Relaxed structures from a DFT study of interstitial O in a stack of amorphous SiO2 between TiN(001) electrodes with 1.7 more O per nm²

They can include metastable forms and reference structures, such as a clean host or a free molecule. Learned potentials proposed many of the starting structures, and made any amorphous part.

A periodic cell (N65O93Si44Ti65), relaxed in r2SCAN:
267
Lattice="10.79 0 0 0 10.79 0 -0.142 -1.2255 29.3194" pbc="T T T"
N 3.231 2.694 0.044
N 4.902 5.168 0.033
N 2.392 6.888 0.027
Ti 4.427 7.318 0.049
N 4.002 9.334 0.041
N 1.546 0.212 0.109
Ti 3.625 0.565 0.091
N 5.739 1.032 0.115
Ti 7.822 1.385 0.129
N 9.925 1.861 0.099
Ti 9.577 3.957 0.091
N 0.773 4.35 0.058
N 6.581 7.706 0.11
N 10.683 8.521 0.134
N 8.246 10.18 0.056
Ti 1.195 2.283 0.196
Ti 2.816 4.764 0.156
N 9.029 6.033 0.151
Ti 8.643 8.123 0.213
Ti 10.285 10.607 0.221
N 3.662 0.622 2.146
N 5.337 3.122 2.116
N 9.455 3.946 2.15
N 2.83 4.783 2.137
Ti 4.936 5.186 2.13
N 6.978 5.601 2.123
N 4.474 7.26 2.134
N 6.135 9.757 2.144
Ti 1.597 0.157 2.203
Ti 5.729 1.044 2.16
N 7.802 1.47 2.154
Ti 9.872 1.9 2.205
N 1.181 2.286 2.164
Ti 3.307 2.697 2.152
Ti 0.719 4.397 2.189
Ti 9.039 5.99 2.194
N 0.334 6.438 2.155
Ti 2.412 6.904 2.166
Ti 6.524 7.658 2.185
N 8.634 8.097 2.191
Ti 10.76 8.485 2.218
N 1.991 8.926 2.155
Ti 4.04 9.337 2.152
Ti 8.198 10.191 2.201
N 10.291 10.587 2.197
Ti 7.379 3.54 2.274
Ti 3.671 0.63 4.232
N 1.589 0.204 4.294
N 5.723 1.037 4.273
Ti 7.792 1.433 4.299
N 9.884 1.874 4.317
Ti 1.186 2.286 4.309
N 3.245 2.701 4.262
Ti 5.291 3.123 4.312
N 7.394 3.542 4.286
Ti 9.484 3.961 4.262
N 0.753 4.371 4.295
Ti 2.827 4.782 4.251
N 4.898 5.196 4.26
Ti 6.956 5.623 4.258
N 9.048 6.02 4.304
Ti 0.341 6.441 4.299
N 2.402 6.862 4.282
Ti 4.475 7.267 4.277
N 6.55 7.688 4.292
Ti 8.633 8.097 4.314
N 10.719 8.496 4.3
N 4.066 9.346 4.284
Ti 6.152 9.748 4.29
N 8.213 10.163 4.3
Ti 10.286 10.566 4.299
Ti 1.99 8.927 4.36
Ti 9.878 1.887 6.35
N 10.293 -0.211 6.42
Ti 1.618 0.204 6.406
N 3.664 0.641 6.436
Ti 5.719 1.037 6.385
N 7.805 1.465 6.43
N 1.158 2.285 6.376
Ti 3.211 2.69 6.355
N 5.319 3.131 6.399
Ti 7.434 3.57 6.394
Ti 0.691 4.367 6.412
N 2.82 4.783 6.405
Ti 4.93 5.218 6.389
N 6.972 5.608 6.445
Ti 9.024 5.97 6.413
Ti 2.419 6.861 6.396
N 4.476 7.277 6.423
Ti 6.538 7.66 6.392
N 8.632 8.08 6.414
Ti 10.717 8.488 6.402
N 2.003 8.925 6.443
Ti 4.082 9.373 6.408
N 6.146 9.755 6.418
Ti 8.2 10.169 6.394
N 9.461 3.928 6.469
N 0.329 6.428 6.456
Ti 10.268 -0.351 8.437
Ti 7.741 1.438 8.422
Ti 1.257 2.289 8.39
N 3.23 2.742 8.391
Ti 5.291 3.143 8.37
N 0.727 4.31 8.449
Ti 2.843 4.774 8.427
Ti 8.621 8.062 8.407
N 1.597 0.203 8.487
N 5.75 1.07 8.518
N 7.379 3.546 8.52
N 4.878 5.205 8.53
N 9.028 6.028 8.548
N 2.442 6.852 8.502
Ti 4.469 7.28 8.46
N 6.545 7.678 8.45
N 10.704 8.481 8.549
Ti 2.012 8.951 8.463
N 4.067 9.403 8.499
N 8.234 10.165 8.48
Ti 0.371 6.442 8.647
Ti 6.165 9.774 8.576
Ti 3.709 0.702 8.707
Ti 9.388 4.091 8.831
Ti 6.901 5.638 8.756
N 9.825 1.774 9.027
O 6.35 9.624 10.441
O 1.158 2.092 10.521
O 0.624 6.086 10.475
O 3.656 1.436 10.571
Si 10.434 1.458 10.598
O 6.821 5.858 10.619
O 10.5 -0.217 10.682
O 9.331 4.148 10.735
O 2.649 4.109 10.853
O 4.181 8.04 10.914
O 1.778 8.779 10.935
Si 2.62 2.462 11.222
Si 1.53 5.218 11.463
Si 5.456 8.942 11.534
Si 0.675 9.712 11.705
O 8.552 7.544 11.794
Si 2.852 7.869 11.848
O 9.868 2.017 12.002
Si 7.167 6.657 11.95
Si 9.886 3.663 12.167
O 2.463 6.348 12.173
O 0.582 4.308 12.408
O 6.118 7.782 12.428
O 1.432 0.041 12.531
O 4.938 10.097 12.541
O 10.703 8.718 12.679
O 2.528 2.303 12.848
Si 9.38 7.942 13.132
O 7.288 5.715 13.262
O 3.053 8.554 13.307
O 9.11 3.954 13.56
Si 2.041 0.994 13.677
O 9.731 6.53 13.856
Si 4.091 9.698 13.852
Si 8.598 5.374 14.135
O 8.6 8.918 14.173
O 3.281 0.209 14.366
O 0.889 1.243 14.778
O 5.067 9.12 14.986
O 8.268 5.442 15.719
Si 8.803 9.213 15.766
O 10.108 -0.595 15.972
Si 0.461 0.573 16.201
O 7.314 9.694 16.336
O 9.275 7.82 16.44
Si 5.709 9.272 16.458
O 1.924 0.271 16.897
Si 9.087 6.273 16.855
O 10.452 1.646 17.094
O 10.43 5.4 17.106
O 4.645 -0.498 17.218
O 5.662 7.814 17.191
O 1.834 6.81 17.785
Si 3.145 -0.233 17.862
O 1.969 5.424 18.294
O 8.373 6.364 18.298
O 2.518 9.169 18.373
Si 0.389 4.976 18.479
Si 10.388 2.017 18.657
Si 5.563 7.326 18.737
O 0.394 3.409 18.799
O 6.023 5.771 18.931
Si 2.553 7.704 18.974
O 8.848 2.126 19.144
O 3.403 0.711 19.173
O 4.048 7.245 19.268
O 0.378 0.883 19.498
O 6.274 8.549 19.567
O 10.424 5.679 19.738
O 6.803 0.49 19.761
Si 8.908 6.241 19.825
O 6.575 3.155 19.94
Si 7.585 1.876 20.135
Si 6.414 4.769 20.162
O 1.754 7.661 20.369
O 8.922 7.671 20.515
Si 6.308 9.894 20.495
O 7.897 5.256 20.626
Si 3.486 0.387 20.777
O 4.776 -0.609 21.021
Si 0.471 0.228 20.975
O 2.395 5.12 20.996
O 10.149 9.85 21.047
O 2.021 -0.226 21.208
O 5.245 5.024 21.243
Si 1.961 6.612 21.576
Si 8.957 8.885 21.561
O 7.476 9.57 21.599
O 3.697 1.707 21.7
O 8.148 1.698 21.66
Si 3.788 5.183 21.897
O -0.009 1.322 22.071
O 3.396 6.706 22.415
O 0.672 6.729 22.493
Si 9.347 1.636 22.763
O 3.663 4.051 23.013
O 9.386 8.338 23.021
Si 3.684 2.448 23.144
O 9.169 5.763 23.156
O 9.5 3.114 23.386
Si 10.187 6.99 23.438
O 7.094 4.073 23.706
O 9.074 0.518 23.938
O 5.131 2.164 23.869
Si 8.677 4.414 23.884
O 2.315 2.103 23.952
Si 6.124 3.162 24.664
O -0.023 7.161 24.941
O 1.785 9.183 25.045
O 3.858 0.134 25.105
Si 1.431 2.183 25.304
Si 9.708 0.196 25.427
O 0.314 1.027 25.433
O 9.057 4.695 25.423
O 0.671 3.579 25.539
O 5.152 4.169 25.488
O 4.159 8.246 25.517
O 6.309 6.607 25.586
O 7.14 2.415 25.675
Si 3.221 9.527 25.674
Si 0.563 8.4 25.819
O 10.113 9.473 25.857
Si 10.208 4.156 26.406
Si 5.814 5.279 26.437
Si 5.305 7.589 26.426
O 2.482 1.958 26.534
O 8.63 0.61 26.582
Si 3.733 0.919 26.568
Si 7.975 2.067 27.015
O 3.238 -0.57 27.233
O 9.402 2.942 27.219
O 4.653 6.214 27.232
O 1.225 7.961 27.222
O 4.986 1.581 27.251
O 6.899 4.635 27.385
O -0.029 5.231 27.421
O 5.997 8.619 27.392
N 7.383 2.104 28.647
Ti 1.719 7.724 29.053
Ti 5.109 1.849 29.167
Ti 6.836 4.503 29.282
Ti 0.188 5.244 29.281
Ti 6.061 8.536 29.295

A periodic cell (N65O93Si44Ti65), relaxed in r2SCAN:
267
Lattice="10.79 0 0 0 10.79 0 -0.142 -1.2255 29.3194" pbc="T T T"
N 3.231 2.695 0.046
N 4.902 5.168 0.035
N 2.391 6.889 0.028
N 4.001 9.333 0.045
N 1.545 0.212 0.113
Ti 3.624 0.564 0.093
N 5.738 1.033 0.117
Ti 7.82 1.385 0.132
N 9.925 1.862 0.101
Ti 9.58 3.958 0.097
N 0.773 4.352 0.06
Ti 4.426 7.319 0.052
N 6.58 7.706 0.114
N 10.681 8.52 0.138
N 8.245 10.18 0.056
Ti 1.196 2.285 0.197
Ti 2.815 4.766 0.158
N 9.03 6.034 0.154
Ti 8.643 8.125 0.215
Ti 10.285 10.608 0.223
N 3.661 0.623 2.149
N 5.336 3.122 2.117
N 2.83 4.784 2.139
Ti 4.935 5.187 2.131
N 6.977 5.602 2.125
N 4.473 7.26 2.137
N 6.135 9.757 2.146
Ti 1.596 0.157 2.206
Ti 5.728 1.043 2.161
N 7.802 1.471 2.156
Ti 9.873 1.9 2.207
N 1.181 2.287 2.166
Ti 3.305 2.697 2.155
N 9.455 3.947 2.153
Ti 0.72 4.398 2.193
Ti 9.04 5.991 2.196
N 0.334 6.438 2.158
Ti 2.411 6.906 2.169
Ti 6.523 7.659 2.189
N 8.634 8.098 2.194
Ti 10.761 8.486 2.221
N 1.99 8.926 2.158
Ti 4.038 9.338 2.154
Ti 8.199 10.191 2.203
N 10.29 10.587 2.199
Ti 7.378 3.54 2.273
Ti 3.671 0.631 4.233
N 1.589 0.205 4.296
N 5.722 1.038 4.274
Ti 7.792 1.433 4.3
N 9.883 1.874 4.318
Ti 1.186 2.287 4.311
N 3.245 2.701 4.264
Ti 5.291 3.124 4.313
N 7.393 3.542 4.287
Ti 9.484 3.961 4.264
N 0.753 4.371 4.297
Ti 2.827 4.782 4.252
N 4.898 5.196 4.262
Ti 6.956 5.623 4.259
N 9.048 6.021 4.306
Ti 0.341 6.441 4.301
N 2.402 6.863 4.285
Ti 4.474 7.268 4.28
N 6.549 7.688 4.294
Ti 8.633 8.097 4.316
N 10.718 8.496 4.302
N 4.066 9.346 4.286
Ti 6.152 9.748 4.291
N 8.213 10.163 4.302
Ti 10.285 10.567 4.301
Ti 1.99 8.928 4.362
N 10.292 -0.211 6.421
Ti 1.618 0.204 6.407
N 3.664 0.642 6.437
Ti 5.719 1.038 6.387
N 7.805 1.465 6.431
Ti 9.877 1.887 6.353
N 1.158 2.286 6.377
Ti 3.212 2.69 6.356
N 5.319 3.131 6.4
Ti 7.434 3.57 6.394
Ti 0.692 4.367 6.413
N 2.82 4.783 6.406
Ti 4.93 5.219 6.391
N 6.971 5.608 6.446
Ti 9.023 5.971 6.415
Ti 2.419 6.861 6.397
N 4.476 7.277 6.425
Ti 6.538 7.66 6.393
N 8.632 8.08 6.416
Ti 10.717 8.489 6.403
N 2.003 8.926 6.445
Ti 4.082 9.374 6.41
N 6.146 9.756 6.419
Ti 8.199 10.17 6.395
N 9.461 3.929 6.471
N 0.329 6.429 6.457
Ti 10.267 -0.351 8.438
Ti 7.741 1.439 8.422
Ti 1.258 2.29 8.39
N 3.23 2.742 8.391
Ti 5.291 3.143 8.371
Ti 2.843 4.774 8.428
Ti 8.621 8.062 8.409
N 1.597 0.203 8.488
N 5.75 1.07 8.52
N 7.379 3.546 8.521
N 0.727 4.311 8.45
N 4.878 5.205 8.532
N 9.028 6.029 8.549
N 2.442 6.852 8.503
Ti 4.469 7.28 8.463
N 6.545 7.678 8.452
Ti 2.012 8.951 8.464
N 4.067 9.404 8.5
N 8.234 10.165 8.481
Ti 0.371 6.443 8.647
N 10.704 8.481 8.55
Ti 6.166 9.775 8.576
Ti 3.71 0.702 8.709
Ti 9.389 4.092 8.827
Ti 6.901 5.638 8.758
N 9.826 1.775 9.025
O 6.353 9.621 10.441
O 1.159 2.094 10.52
O 0.625 6.088 10.475
O 3.657 1.437 10.572
Si 10.434 1.459 10.595
O 6.82 5.85 10.623
O 10.501 -0.215 10.68
O 9.334 4.148 10.731
O 2.651 4.111 10.85
O 4.18 8.038 10.912
O 1.775 8.779 10.932
Si 2.621 2.464 11.22
Si 1.532 5.219 11.461
Si 5.457 8.939 11.532
Si 0.675 9.714 11.703
O 8.553 7.538 11.787
Si 2.85 7.869 11.843
O 9.87 2.017 12
Si 7.168 6.653 11.951
Si 9.89 3.663 12.162
O 2.465 6.348 12.172
O 0.585 4.308 12.405
O 6.118 7.779 12.426
O 1.434 0.043 12.528
O 4.936 10.095 12.534
O 10.698 8.725 12.678
O 2.527 2.308 12.846
Si 9.375 7.945 13.127
O 7.294 5.717 13.269
O 3.045 8.558 13.301
O 9.116 3.955 13.556
Si 2.043 0.997 13.673
Si 4.085 9.7 13.844
O 9.734 6.538 13.859
Si 8.609 5.374 14.135
O 8.579 8.918 14.159
O 3.287 0.217 14.359
O 0.894 1.241 14.78
O 5.058 9.116 14.976
O 8.295 5.422 15.721
Si 8.775 9.228 15.749
O 10.095 -0.6 15.939
Si 0.455 0.55 16.191
O 7.293 9.733 16.312
O 9.208 7.84 16.449
Si 5.703 9.263 16.444
O 1.924 0.216 16.877
Si 9.085 6.286 16.852
O 10.455 1.61 17.101
O 10.492 5.519 17.091
O 4.612 -0.542 17.221
O 5.709 7.802 17.162
O 1.939 8.292 17.777
Si 3.146 -0.19 17.873
O 8.365 6.308 18.291
O 1.895 5.731 18.378
Si 0.435 5.052 18.466
Si 10.435 2.074 18.641
O 0.47 3.46 18.654
Si 5.526 7.311 18.702
O 2.47 9.338 18.695
O 6.007 5.767 18.934
Si 2.403 7.172 18.906
O 3.981 7.189 19.093
O 3.431 0.761 19.172
O 8.899 2.189 19.155
O 0.437 0.984 19.526
O 6.196 8.538 19.564
O 6.849 0.485 19.711
O 10.386 5.599 19.754
Si 8.894 6.211 19.821
O 6.588 3.148 19.915
Si 7.615 1.881 20.109
Si 6.404 4.758 20.156
O 1.726 7.509 20.341
O 8.947 7.665 20.465
Si 6.319 9.902 20.461
O 7.867 5.268 20.648
Si 3.506 0.417 20.783
O 4.811 -0.553 21.021
Si 0.493 0.253 20.969
O 2.396 5.04 21.047
O 10.174 9.864 20.971
O 2.043 -0.189 21.224
O 5.23 4.984 21.237
Si 8.992 8.889 21.5
O 7.506 9.562 21.54
O 8.148 1.688 21.644
Si 1.946 6.543 21.604
O 3.712 1.74 21.708
Si 3.795 5.147 21.929
O -0.016 1.299 22.099
O 3.393 6.676 22.416
O 0.672 6.664 22.537
Si 9.335 1.639 22.762
O 9.429 8.355 22.965
O 3.698 4.049 23.079
Si 3.693 2.441 23.171
O 9.121 5.79 23.17
O 9.487 3.131 23.358
Si 10.172 6.993 23.438
O 7.078 4.067 23.718
O 5.133 2.138 23.902
Si 8.66 4.42 23.882
O 9.046 0.54 23.953
O 2.313 2.095 23.958
Si 6.118 3.154 24.684
O -0.061 7.174 24.947
O 1.769 9.181 25.049
O 3.846 0.123 25.109
Si 1.425 2.177 25.308
Si 9.691 0.206 25.433
O 0.301 1.029 25.437
O 9.056 4.684 25.42
O 0.669 3.576 25.541
O 5.146 4.157 25.511
O 4.141 8.237 25.526
O 6.297 6.603 25.587
O 7.141 2.418 25.691
Si 3.205 9.52 25.681
Si 0.54 8.406 25.822
O 10.094 9.481 25.857
Si 10.206 4.154 26.407
Si 5.811 5.277 26.446
Si 5.295 7.585 26.43
O 2.474 1.949 26.539
O 8.623 0.613 26.601
Si 3.726 0.911 26.572
Si 7.973 2.071 27.031
O 3.229 -0.576 27.24
O 9.402 2.944 27.228
O 4.649 6.211 27.241
O 1.204 7.967 27.225
O 4.981 1.573 27.253
O 6.905 4.642 27.391
O -0.031 5.232 27.421
O 5.99 8.617 27.393
N 7.38 2.111 28.662
Ti 1.714 7.724 29.054
Ti 5.103 1.848 29.167
Ti 6.837 4.505 29.287
Ti 0.186 5.244 29.281
Ti 6.06 8.536 29.296

A periodic cell (N65O93Si44Ti65), relaxed in r2SCAN:
267
Lattice="10.79 0 0 0 10.79 0 -0.142 -1.2255 29.3194" pbc="T T T"
N 3.231 2.694 0.044
N 4.902 5.168 0.033
N 2.392 6.888 0.027
Ti 4.428 7.318 0.048
N 4.002 9.334 0.041
N 1.547 0.213 0.109
Ti 3.626 0.566 0.091
N 5.74 1.032 0.115
Ti 7.822 1.385 0.129
N 9.925 1.861 0.099
Ti 9.577 3.957 0.09
N 0.773 4.35 0.058
N 6.581 7.706 0.11
N 10.684 8.521 0.134
N 8.246 10.18 0.056
Ti 1.196 2.283 0.195
Ti 2.817 4.764 0.156
N 9.03 6.033 0.151
Ti 8.643 8.123 0.213
Ti 10.286 10.607 0.221
N 3.662 0.622 2.146
N 5.337 3.122 2.116
N 9.455 3.946 2.15
N 2.831 4.783 2.137
Ti 4.936 5.186 2.13
N 6.978 5.601 2.123
N 4.474 7.26 2.134
N 6.136 9.757 2.144
Ti 1.597 0.157 2.203
Ti 5.729 1.044 2.159
N 7.803 1.47 2.154
Ti 9.873 1.9 2.205
N 1.181 2.286 2.164
Ti 3.307 2.697 2.152
Ti 0.719 4.397 2.189
Ti 9.04 5.99 2.194
N 0.335 6.438 2.155
Ti 2.412 6.904 2.166
Ti 6.524 7.658 2.185
N 8.635 8.097 2.191
Ti 10.76 8.485 2.218
N 1.992 8.926 2.155
Ti 4.04 9.337 2.152
Ti 8.198 10.191 2.201
N 10.291 10.587 2.197
Ti 7.38 3.54 2.274
Ti 3.671 0.63 4.232
N 1.589 0.204 4.294
N 5.723 1.037 4.273
Ti 7.793 1.433 4.299
N 9.884 1.874 4.316
Ti 1.187 2.286 4.309
N 3.245 2.701 4.262
Ti 5.291 3.123 4.312
N 7.394 3.542 4.286
Ti 9.485 3.961 4.261
N 0.754 4.371 4.294
Ti 2.827 4.782 4.251
N 4.898 5.196 4.26
Ti 6.956 5.623 4.258
N 9.049 6.02 4.304
Ti 0.342 6.441 4.299
N 2.403 6.862 4.282
Ti 4.475 7.268 4.277
N 6.55 7.688 4.292
Ti 8.633 8.097 4.314
N 10.719 8.496 4.3
N 4.066 9.346 4.284
Ti 6.152 9.748 4.29
N 8.214 10.163 4.3
Ti 10.286 10.566 4.299
Ti 1.991 8.927 4.36
Ti 9.878 1.887 6.35
N 10.293 -0.211 6.42
Ti 1.618 0.204 6.406
N 3.664 0.641 6.436
Ti 5.72 1.037 6.385
N 7.806 1.465 6.43
N 1.158 2.285 6.376
Ti 3.212 2.69 6.355
N 5.32 3.131 6.399
Ti 7.435 3.57 6.394
Ti 0.692 4.367 6.412
N 2.82 4.783 6.404
Ti 4.931 5.219 6.389
N 6.972 5.608 6.444
Ti 9.024 5.971 6.413
Ti 2.419 6.861 6.396
N 4.476 7.277 6.423
Ti 6.539 7.66 6.392
N 8.632 8.08 6.414
Ti 10.718 8.488 6.402
N 2.003 8.925 6.443
Ti 4.082 9.373 6.408
N 6.146 9.755 6.418
Ti 8.2 10.169 6.394
N 9.461 3.928 6.469
N 0.33 6.428 6.456
Ti 10.268 -0.35 8.437
Ti 7.742 1.438 8.422
Ti 1.258 2.289 8.39
N 3.23 2.742 8.391
Ti 5.291 3.143 8.37
N 0.727 4.31 8.449
Ti 2.844 4.774 8.426
N 6.546 7.678 8.45
Ti 8.621 8.062 8.407
N 1.597 0.203 8.487
N 5.75 1.07 8.518
N 7.38 3.546 8.52
N 4.878 5.205 8.53
N 9.028 6.028 8.548
N 2.442 6.852 8.502
Ti 4.469 7.28 8.46
N 10.704 8.481 8.549
Ti 2.012 8.951 8.463
N 4.067 9.403 8.499
N 8.234 10.165 8.48
Ti 0.372 6.442 8.647
Ti 6.166 9.774 8.576
Ti 3.71 0.702 8.706
Ti 9.388 4.091 8.832
Ti 6.902 5.638 8.756
N 9.825 1.774 9.027
O 6.35 9.623 10.441
O 1.158 2.092 10.521
O 0.624 6.086 10.475
O 3.656 1.436 10.571
Si 10.434 1.458 10.598
O 6.822 5.858 10.619
O 10.501 -0.217 10.682
O 9.331 4.148 10.735
O 2.649 4.109 10.853
O 4.181 8.04 10.914
O 1.778 8.779 10.935
Si 2.62 2.462 11.222
Si 1.53 5.218 11.463
Si 5.457 8.942 11.534
Si 0.676 9.712 11.704
O 8.552 7.544 11.794
Si 2.853 7.869 11.848
O 9.869 2.017 12.002
Si 7.167 6.657 11.95
Si 9.886 3.663 12.167
O 2.463 6.347 12.173
O 0.582 4.309 12.408
O 6.118 7.782 12.428
O 1.433 0.04 12.531
O 4.938 10.096 12.541
O 10.704 8.718 12.679
O 2.528 2.303 12.848
Si 9.38 7.942 13.132
O 7.289 5.714 13.262
O 3.054 8.554 13.307
O 9.11 3.954 13.561
Si 2.042 0.994 13.677
O 9.732 6.53 13.856
Si 4.091 9.698 13.852
Si 8.599 5.374 14.136
O 8.6 8.917 14.174
O 3.281 0.209 14.366
O 0.889 1.242 14.778
O 5.068 9.12 14.985
O 8.268 5.443 15.719
Si 8.804 9.213 15.767
O 10.108 -0.595 15.973
Si 0.461 0.573 16.201
O 7.315 9.693 16.337
O 9.277 7.819 16.44
Si 5.709 9.272 16.458
O 1.925 0.271 16.897
Si 9.086 6.273 16.856
O 10.453 1.646 17.094
O 10.428 5.398 17.107
O 4.645 -0.498 17.219
O 5.662 7.813 17.191
O 1.833 6.806 17.784
Si 3.145 -0.234 17.861
O 1.968 5.421 18.295
O 8.373 6.365 18.299
O 2.518 9.167 18.37
Si 0.388 4.975 18.48
Si 10.387 2.015 18.657
Si 5.562 7.324 18.736
O 0.391 3.408 18.802
O 6.022 5.77 18.93
Si 2.553 7.702 18.972
O 8.846 2.123 19.143
O 3.402 0.709 19.173
O 4.048 7.243 19.266
O 0.376 0.881 19.498
O 6.273 8.548 19.568
O 10.423 5.679 19.739
O 6.801 0.488 19.762
Si 8.906 6.241 19.825
O 6.574 3.153 19.939
Si 7.584 1.875 20.135
Si 6.413 4.767 20.161
O 1.754 7.66 20.367
O 8.921 7.67 20.517
Si 6.306 9.892 20.496
O 7.895 5.254 20.625
Si 3.485 0.385 20.777
O 4.774 -0.611 21.022
Si 0.47 0.226 20.975
O 2.393 5.12 20.996
O 10.148 9.849 21.049
O 2.019 -0.227 21.208
O 5.243 5.023 21.241
Si 1.96 6.613 21.575
Si 8.955 8.885 21.563
O 7.474 9.569 21.6
O 3.696 1.706 21.7
O 8.147 1.697 21.66
Si 3.786 5.182 21.896
O -0.009 1.322 22.07
O 3.396 6.705 22.413
O 0.672 6.733 22.493
Si 9.346 1.635 22.763
O 3.662 4.051 23.012
O 9.384 8.337 23.023
Si 3.684 2.447 23.144
O 9.171 5.762 23.155
O 9.5 3.113 23.387
Si 10.187 6.99 23.438
O 7.094 4.074 23.706
O 9.074 0.517 23.938
O 5.131 2.164 23.868
Si 8.678 4.414 23.884
O 2.315 2.103 23.952
Si 6.124 3.163 24.664
O -0.023 7.161 24.941
O 1.785 9.183 25.045
O 3.858 0.134 25.105
Si 1.431 2.183 25.305
Si 9.708 0.196 25.427
O 0.313 1.027 25.433
O 9.057 4.695 25.423
O 0.67 3.579 25.539
O 5.152 4.169 25.488
O 4.16 8.246 25.516
O 6.31 6.606 25.586
O 7.139 2.415 25.675
Si 3.221 9.527 25.674
Si 0.563 8.399 25.819
O 10.114 9.473 25.857
Si 10.208 4.156 26.406
Si 5.814 5.279 26.437
Si 5.306 7.589 26.426
O 2.481 1.958 26.534
O 8.63 0.611 26.582
Si 3.733 0.919 26.568
Si 7.975 2.067 27.015
O 3.238 -0.57 27.234
O 9.402 2.942 27.219
O 4.653 6.214 27.232
O 1.225 7.96 27.222
O 4.986 1.581 27.251
O 6.9 4.635 27.385
O -0.029 5.231 27.421
O 5.997 8.619 27.392
N 7.383 2.104 28.647
Ti 1.719 7.724 29.053
Ti 5.109 1.849 29.167
Ti 6.836 4.503 29.282
Ti 0.188 5.244 29.28
Ti 6.061 8.536 29.295
